Relaxed structures from a DFT study of Sb on Ru's site at the coherent twin boundary on (10-11) in Ru (P63/mmc)

They can include metastable forms and reference structures, such as a clean host or a free molecule. Learned potentials proposed many of the starting structures, and made any amorphous part.

A guest at one site (Ru251Sb), relaxed in r2SCAN:
252
Lattice="0 -9.7272 0 9.465 4.8636 0 0 0 37.0777" pbc="T T T"
Ru 8.107 -4.655 0.798
Ru 0 -4.647 0.806
Ru 2.704 -4.572 0.806
Ru 5.409 -4.647 0.806
Ru 1.324 0.159 0.789
Ru 4.084 0.159 0.789
Ru 6.766 0.209 0.798
Sb 2.704 -7.262 1.144
Ru 1.34 -2.404 1.149
Ru 4.069 -2.404 1.149
Ru 6.768 -2.407 1.148
Ru 9.406 -2.397 1.133
Ru 5.467 2.467 1.133
Ru 8.106 2.456 1.148
Ru 6.767 -5.759 2.86
Ru 1.324 -5.725 2.904
Ru 4.085 -5.725 2.904
Ru 0.002 -0.92 2.855
Ru 2.704 -0.908 2.856
Ru 5.407 -0.92 2.855
Ru 8.107 -0.896 2.86
Ru 2.704 -3.532 3.202
Ru 5.417 -3.513 3.211
Ru 8.121 -3.522 3.203
Ru 6.752 1.341 3.203
Ru 9.456 1.351 3.211
Ru 1.334 -8.414 3.259
Ru 4.075 1.313 3.259
Ru 2.704 -6.896 4.934
Ru 5.41 -6.897 4.938
Ru 1.35 -2.038 4.933
Ru 4.058 -2.038 4.933
Ru 6.765 -2.036 4.934
Ru 9.464 -2.034 4.938
Ru 8.109 2.828 4.934
Ru 0 -9.513 5.242
Ru 2.704 0.197 5.244
Ru 5.409 0.214 5.242
Ru 6.76 -4.656 5.253
Ru 1.349 -4.643 5.268
Ru 4.059 -4.643 5.268
Ru 8.114 0.207 5.253
Ru 2.704 -3.17 6.95
Ru 1.351 -8.026 6.954
Ru 5.411 -3.164 6.952
Ru 8.11 -3.168 6.952
Ru 4.057 1.701 6.954
Ru 6.764 1.696 6.952
Ru 9.463 1.699 6.952
Ru 2.704 -5.753 7.336
Ru 5.411 -5.742 7.343
Ru 1.35 -0.875 7.347
Ru 4.059 -0.875 7.347
Ru 6.761 -0.878 7.343
Ru 9.462 -0.879 7.343
Ru 8.112 3.986 7.343
Ru 0.001 -9.179 9.226
Ru 1.353 -6.939 9.228
Ru 4.056 -6.939 9.228
Ru 1.353 -4.315 9.229
Ru 4.056 -4.315 9.229
Ru 6.761 -4.315 9.227
Ru 0 -2.074 9.226
Ru 2.704 -2.073 9.224
Ru 5.409 -2.074 9.226
Ru 8.113 -2.076 9.227
Ru 2.704 0.548 9.224
Ru 5.408 0.548 9.226
Ru 8.113 0.549 9.227
Ru 6.761 2.787 9.227
Ru 0 -5.745 11.112
Ru 2.704 -5.744 11.109
Ru 5.408 -5.745 11.112
Ru 1.353 -0.883 11.113
Ru 4.056 -0.883 11.113
Ru 6.761 -0.882 11.112
Ru 8.112 3.981 11.112
Ru 1.352 -8.032 11.503
Ru 0.001 -3.168 11.5
Ru 2.704 -3.167 11.5
Ru 5.408 -3.168 11.5
Ru 8.113 -3.168 11.502
Ru 4.057 1.695 11.503
Ru 6.76 1.696 11.502
Ru 0 -9.522 13.199
Ru 1.352 -4.659 13.2
Ru 4.056 -4.659 13.2
Ru 6.76 -4.659 13.199
Ru 2.704 0.205 13.198
Ru 5.409 0.205 13.199
Ru 8.113 0.205 13.199
Ru 0 -6.905 13.52
Ru 2.704 -6.905 13.519
Ru 5.408 -6.905 13.52
Ru 1.352 -2.042 13.52
Ru 4.057 -2.042 13.52
Ru 6.761 -2.042 13.52
Ru 8.113 2.822 13.52
Ru 1.352 -8.391 15.239
Ru 0 -3.528 15.239
Ru 2.704 -3.528 15.238
Ru 5.408 -3.528 15.239
Ru 8.113 -3.528 15.239
Ru 4.057 1.336 15.239
Ru 6.761 1.336 15.239
Ru 1.352 -5.77 15.585
Ru 4.057 -5.77 15.585
Ru 6.761 -5.77 15.585
Ru 0 -0.907 15.585
Ru 2.704 -0.906 15.585
Ru 5.408 -0.907 15.585
Ru 8.113 -0.906 15.585
Ru 0 -7.266 17.29
Ru 2.704 -7.265 17.29
Ru 1.352 -2.402 17.291
Ru 4.057 -2.402 17.291
Ru 6.761 -2.402 17.29
Ru 5.408 2.462 17.29
Ru 8.113 2.462 17.29
Ru 0 -4.647 17.631
Ru 2.704 -4.646 17.632
Ru 5.409 -4.647 17.631
Ru 8.113 -4.647 17.631
Ru 1.352 0.217 17.632
Ru 4.056 0.217 17.632
Ru 6.761 0.217 17.631
Ru 1.352 -6.138 19.343
Ru 4.057 -6.138 19.343
Ru 6.761 -6.138 19.343
Ru 0 -1.274 19.343
Ru 2.704 -1.274 19.343
Ru 5.408 -1.274 19.343
Ru 8.113 -1.274 19.343
Ru 0 -8.383 19.684
Ru 1.352 -3.518 19.684
Ru 4.056 -3.518 19.684
Ru 6.761 -3.519 19.684
Ru 2.704 1.345 19.684
Ru 5.408 1.345 19.684
Ru 8.113 1.345 19.684
Ru 0 -5.014 21.389
Ru 2.704 -5.014 21.389
Ru 5.409 -5.014 21.389
Ru 8.113 -5.014 21.389
Ru 1.352 -0.151 21.39
Ru 4.056 -0.151 21.39
Ru 6.761 -0.15 21.389
Ru 1.352 -7.256 21.736
Ru 4.056 -7.256 21.736
Ru 0 -2.393 21.736
Ru 2.704 -2.393 21.735
Ru 5.409 -2.393 21.736
Ru 8.113 -2.393 21.736
Ru 6.761 2.471 21.736
Ru 0 -8.743 23.455
Ru 1.352 -3.879 23.455
Ru 4.056 -3.879 23.455
Ru 6.761 -3.879 23.455
Ru 2.704 0.985 23.455
Ru 5.409 0.984 23.455
Ru 8.113 0.985 23.455
Ru 0 -6.126 23.775
Ru 2.704 -6.126 23.775
Ru 5.409 -6.126 23.775
Ru 1.352 -1.262 23.776
Ru 4.056 -1.262 23.776
Ru 6.761 -1.262 23.775
Ru 8.113 3.602 23.775
Ru 1.353 -7.616 25.473
Ru 4.056 -7.616 25.473
Ru -0.001 -2.753 25.472
Ru 2.704 -2.752 25.473
Ru 5.409 -2.753 25.472
Ru 8.113 -2.753 25.473
Ru 6.76 2.111 25.473
Ru 1.352 -5.038 25.863
Ru 4.056 -5.038 25.863
Ru 6.761 -5.039 25.863
Ru 0 -0.176 25.863
Ru 2.704 -0.175 25.863
Ru 5.408 -0.176 25.863
Ru 8.112 -0.175 25.863
Ru 1.352 -8.709 27.748
Ru 2.704 -6.468 27.747
Ru 0 -3.845 27.748
Ru 2.704 -3.846 27.747
Ru 5.408 -3.845 27.748
Ru 8.112 -3.845 27.747
Ru 1.353 -1.606 27.747
Ru 4.056 -1.606 27.747
Ru 6.761 -1.605 27.746
Ru 4.056 1.018 27.748
Ru 6.762 1.018 27.747
Ru 8.113 3.258 27.746
Ru 5.41 -6.469 27.75
Ru 9.464 -1.606 27.75
Ru 1.352 -5.041 29.633
Ru 4.057 -5.041 29.633
Ru 6.761 -5.041 29.632
Ru 0 -0.175 29.633
Ru 2.704 -0.178 29.632
Ru 5.409 -0.175 29.633
Ru 8.112 -0.177 29.632
Ru 1.352 -7.618 30.023
Ru 4.057 -7.618 30.023
Ru 0.001 -2.756 30.024
Ru 2.704 -2.757 30.022
Ru 5.408 -2.756 30.024
Ru 8.113 -2.752 30.02
Ru 6.761 2.112 30.02
Ru 2.704 -6.13 31.722
Ru 5.41 -6.127 31.72
Ru 1.352 -1.267 31.717
Ru 4.057 -1.267 31.717
Ru 6.763 -1.267 31.722
Ru 9.463 -1.264 31.72
Ru 8.111 3.597 31.722
Ru 1.35 -3.885 32.038
Ru 4.058 -3.885 32.038
Ru 6.76 -3.881 32.042
Ru 9.462 -3.884 32.039
Ru 2.704 0.984 32.042
Ru 5.412 0.98 32.039
Ru 8.114 0.982 32.042
Ru 1.348 -7.27 33.753
Ru 4.061 -7.27 33.753
Ru 2.704 -2.398 33.762
Ru 5.411 -2.393 33.764
Ru 8.111 -2.397 33.761
Ru 6.763 2.466 33.761
Ru 9.463 2.47 33.764
Ru 0.009 -5.023 34.114
Ru 2.704 -5.011 34.121
Ru 5.4 -5.023 34.114
Ru 8.116 -5.016 34.108
Ru 1.34 -0.167 34.096
Ru 4.068 -0.167 34.096
Ru 6.758 -0.152 34.108
Ru 1.347 -3.516 35.822
Ru 4.061 -3.516 35.822
Ru 6.762 -3.525 35.819
Ru 9.463 -3.529 35.817
Ru 2.704 1.302 35.759
Ru 5.41 1.335 35.817
Ru 8.111 1.339 35.819
Ru 1.312 -6.123 36.12
Ru 4.096 -6.123 36.12
Ru 5.416 -1.285 36.149
Ru 9.458 3.578 36.149
Ru 6.757 -6.146 36.159
Ru 2.704 -1.271 36.166
Ru 8.117 -1.282 36.159

A guest at one site (Ru251Sb), relaxed in r2SCAN:
252
Lattice="0 -9.7272 0 9.465 4.8636 0 0 0 37.0777" pbc="T T T"
Ru 8.056 -4.653 0.816
Ru 2.717 -4.647 0.801
Ru 5.415 -4.643 0.802
Sb 1.352 0.212 0.805
Ru 4.113 0.21 0.816
Ru 6.754 0.221 0.802
Ru 9.453 0.217 0.801
Ru 1.352 -2.475 1.143
Ru 4.057 -2.404 1.144
Ru 8.113 2.46 1.144
Ru 2.732 -7.21 1.161
Ru 6.756 -2.395 1.151
Ru 9.438 -2.346 1.161
Ru 5.413 2.468 1.151
Ru 1.352 -5.775 2.853
Ru 4.063 -5.761 2.871
Ru 6.763 -5.764 2.86
Ru 2.745 -0.924 2.903
Ru 5.406 -0.9 2.86
Ru 8.106 -0.897 2.871
Ru 9.424 3.94 2.903
Ru 2.709 -3.532 3.204
Ru 5.41 -3.523 3.208
Ru 8.112 -3.521 3.209
Ru 4.058 1.343 3.209
Ru 6.759 1.341 3.208
Ru 9.461 1.331 3.204
Ru 1.352 -8.351 3.267
Ru 2.716 -6.891 4.944
Ru 5.404 -6.905 4.932
Ru 1.352 -2.047 4.919
Ru 4.047 -2.034 4.926
Ru 6.765 -2.041 4.932
Ru 9.453 -2.027 4.944
Ru 8.123 2.829 4.926
Ru 4.059 -4.659 5.25
Ru 8.11 0.204 5.25
Ru 1.352 -4.656 5.252
Ru 6.758 -4.657 5.252
Ru 9.461 -4.647 5.261
Ru 2.708 0.216 5.261
Ru 5.411 0.207 5.252
Ru 5.407 -3.168 6.95
Ru 6.762 1.695 6.95
Ru 1.352 -8.031 6.951
Ru 2.706 -3.165 6.955
Ru 8.11 -3.167 6.953
Ru 4.06 1.696 6.953
Ru 9.463 1.699 6.955
Ru 0 -5.741 7.345
Ru 2.704 -5.741 7.345
Ru 5.41 -5.744 7.34
Ru 1.352 -0.879 7.342
Ru 4.059 -0.884 7.341
Ru 6.759 -0.88 7.34
Ru 8.111 3.979 7.341
Ru 0 -9.178 9.225
Ru 1.352 -6.938 9.225
Ru 4.056 -6.939 9.226
Ru 1.352 -4.313 9.229
Ru 4.056 -4.314 9.222
Ru 6.761 -4.317 9.229
Ru 0 -2.074 9.227
Ru 2.704 -2.074 9.227
Ru 5.411 -2.076 9.226
Ru 8.113 -2.076 9.226
Ru 2.704 0.549 9.225
Ru 5.408 0.546 9.229
Ru 8.113 0.549 9.222
Ru 6.758 2.788 9.226
Ru 0 -5.746 11.113
Ru 2.704 -5.746 11.113
Ru 5.409 -5.747 11.112
Ru 1.352 -0.883 11.111
Ru 4.057 -0.881 11.11
Ru 6.761 -0.883 11.112
Ru 8.112 3.983 11.11
Ru 1.352 -8.032 11.501
Ru 0 -3.168 11.501
Ru 2.704 -3.168 11.501
Ru 5.408 -3.169 11.501
Ru 8.113 -3.167 11.502
Ru 4.057 1.697 11.502
Ru 6.761 1.694 11.501
Ru 0 -9.522 13.199
Ru 1.352 -4.658 13.199
Ru 4.056 -4.658 13.198
Ru 6.76 -4.659 13.199
Ru 2.705 0.205 13.199
Ru 5.409 0.205 13.199
Ru 8.113 0.205 13.198
Ru 0 -6.905 13.519
Ru 2.704 -6.905 13.519
Ru 5.409 -6.905 13.519
Ru 1.352 -2.041 13.519
Ru 4.057 -2.041 13.519
Ru 6.761 -2.042 13.519
Ru 8.113 2.822 13.519
Ru 1.352 -8.392 15.238
Ru 0 -3.528 15.238
Ru 2.704 -3.528 15.238
Ru 5.409 -3.528 15.239
Ru 8.113 -3.528 15.238
Ru 4.056 1.336 15.238
Ru 6.761 1.335 15.239
Ru 1.352 -5.77 15.585
Ru 4.057 -5.77 15.585
Ru 6.761 -5.77 15.585
Ru 0 -0.907 15.585
Ru 2.704 -0.907 15.585
Ru 5.409 -0.907 15.585
Ru 8.113 -0.907 15.585
Ru 0 -7.266 17.29
Ru 2.704 -7.266 17.29
Ru 1.352 -2.402 17.29
Ru 4.056 -2.402 17.29
Ru 6.761 -2.402 17.29
Ru 5.409 2.461 17.29
Ru 8.113 2.462 17.29
Ru 0 -4.647 17.631
Ru 2.704 -4.647 17.631
Ru 5.408 -4.647 17.631
Ru 8.113 -4.647 17.631
Ru 1.352 0.217 17.631
Ru 4.056 0.217 17.631
Ru 6.761 0.217 17.631
Ru 1.352 -6.138 19.343
Ru 4.056 -6.138 19.343
Ru 6.761 -6.138 19.343
Ru 0 -1.274 19.343
Ru 2.704 -1.274 19.343
Ru 5.409 -1.274 19.343
Ru 8.113 -1.274 19.343
Ru 0 -8.382 19.684
Ru 1.352 -3.518 19.684
Ru 4.056 -3.519 19.684
Ru 6.761 -3.519 19.684
Ru 2.704 1.345 19.684
Ru 5.409 1.345 19.684
Ru 8.113 1.345 19.684
Ru 0 -5.014 21.389
Ru 2.704 -5.014 21.389
Ru 5.409 -5.014 21.389
Ru 8.113 -5.014 21.389
Ru 1.352 -0.151 21.39
Ru 4.056 -0.15 21.389
Ru 6.761 -0.151 21.389
Ru 1.352 -7.256 21.736
Ru 4.056 -7.256 21.735
Ru 0 -2.393 21.735
Ru 2.704 -2.393 21.735
Ru 5.409 -2.393 21.735
Ru 8.113 -2.393 21.735
Ru 6.761 2.471 21.735
Ru 0 -8.742 23.455
Ru 1.352 -3.879 23.455
Ru 4.056 -3.879 23.454
Ru 6.761 -3.879 23.454
Ru 2.704 0.985 23.455
Ru 5.409 0.985 23.454
Ru 8.113 0.985 23.454
Ru 0 -6.125 23.775
Ru 2.704 -6.125 23.775
Ru 5.409 -6.125 23.775
Ru 1.352 -1.262 23.775
Ru 4.056 -1.262 23.775
Ru 6.761 -1.262 23.775
Ru 8.113 3.601 23.775
Ru 1.352 -7.616 25.473
Ru 4.057 -7.617 25.473
Ru 0 -2.753 25.473
Ru 2.704 -2.753 25.473
Ru 5.409 -2.752 25.472
Ru 8.113 -2.753 25.473
Ru 6.761 2.111 25.472
Ru 1.352 -5.038 25.862
Ru 4.056 -5.039 25.863
Ru 6.76 -5.039 25.862
Ru 0 -0.175 25.862
Ru 2.704 -0.175 25.862
Ru 5.409 -0.175 25.862
Ru 8.113 -0.175 25.863
Ru 1.352 -8.708 27.748
Ru 2.705 -6.469 27.749
Ru 5.409 -6.468 27.748
Ru 0.001 -3.845 27.747
Ru 2.704 -3.845 27.747
Ru 5.408 -3.844 27.747
Ru 8.112 -3.846 27.748
Ru 1.352 -1.604 27.749
Ru 4.055 -1.605 27.745
Ru 6.761 -1.605 27.748
Ru 9.464 -1.605 27.749
Ru 4.057 1.018 27.748
Ru 6.761 1.019 27.747
Ru 8.114 3.258 27.745
Ru 1.352 -5.041 29.634
Ru 4.056 -5.041 29.633
Ru 6.761 -5.038 29.631
Ru 0 -0.175 29.632
Ru 2.704 -0.175 29.632
Ru 5.408 -0.175 29.631
Ru 8.113 -0.177 29.633
Ru 1.352 -7.616 30.023
Ru 4.056 -7.618 30.022
Ru 0.001 -2.753 30.022
Ru 2.704 -2.753 30.022
Ru 5.41 -2.755 30.022
Ru 8.113 -2.755 30.022
Ru 6.759 2.108 30.022
Ru 2.706 -6.131 31.716
Ru 5.408 -6.129 31.719
Ru 1.352 -1.261 31.725
Ru 4.06 -1.267 31.72
Ru 6.761 -1.265 31.719
Ru 9.463 -1.268 31.716
Ru 8.11 3.596 31.72
Ru 1.352 -3.879 32.041
Ru 4.057 -3.885 32.039
Ru 6.758 -3.881 32.04
Ru 9.464 -3.886 32.039
Ru 2.705 0.977 32.039
Ru 5.411 0.982 32.04
Ru 8.112 0.979 32.039
Ru 2.707 -2.406 33.746
Ru 9.462 2.457 33.746
Ru 4.056 -7.268 33.771
Ru 1.352 -7.25 33.77
Ru 5.407 -2.397 33.761
Ru 8.114 -2.404 33.771
Ru 6.762 2.467 33.761
Ru 2.706 -5.017 34.108
Ru 5.412 -5.021 34.106
Ru 8.112 -5.023 34.102
Ru 1.352 -0.162 34.105
Ru 4.058 -0.159 34.102
Ru 6.757 -0.157 34.106
Ru 9.463 -0.154 34.108
Ru 1.352 -3.519 35.826
Ru 4.065 -3.534 35.817
Ru 6.77 -3.525 35.823
Ru 9.445 -3.498 35.767
Ru 5.399 1.338 35.823
Ru 8.104 1.33 35.817
Ru 2.724 1.365 35.767
Ru 2.732 -1.323 36.118
Ru 9.437 3.541 36.118
Ru 6.754 -6.15 36.161
Ru 1.352 -6.137 36.165
Ru 4.055 -6.126 36.166
Ru 5.415 -1.287 36.161
Ru 8.114 -1.262 36.166
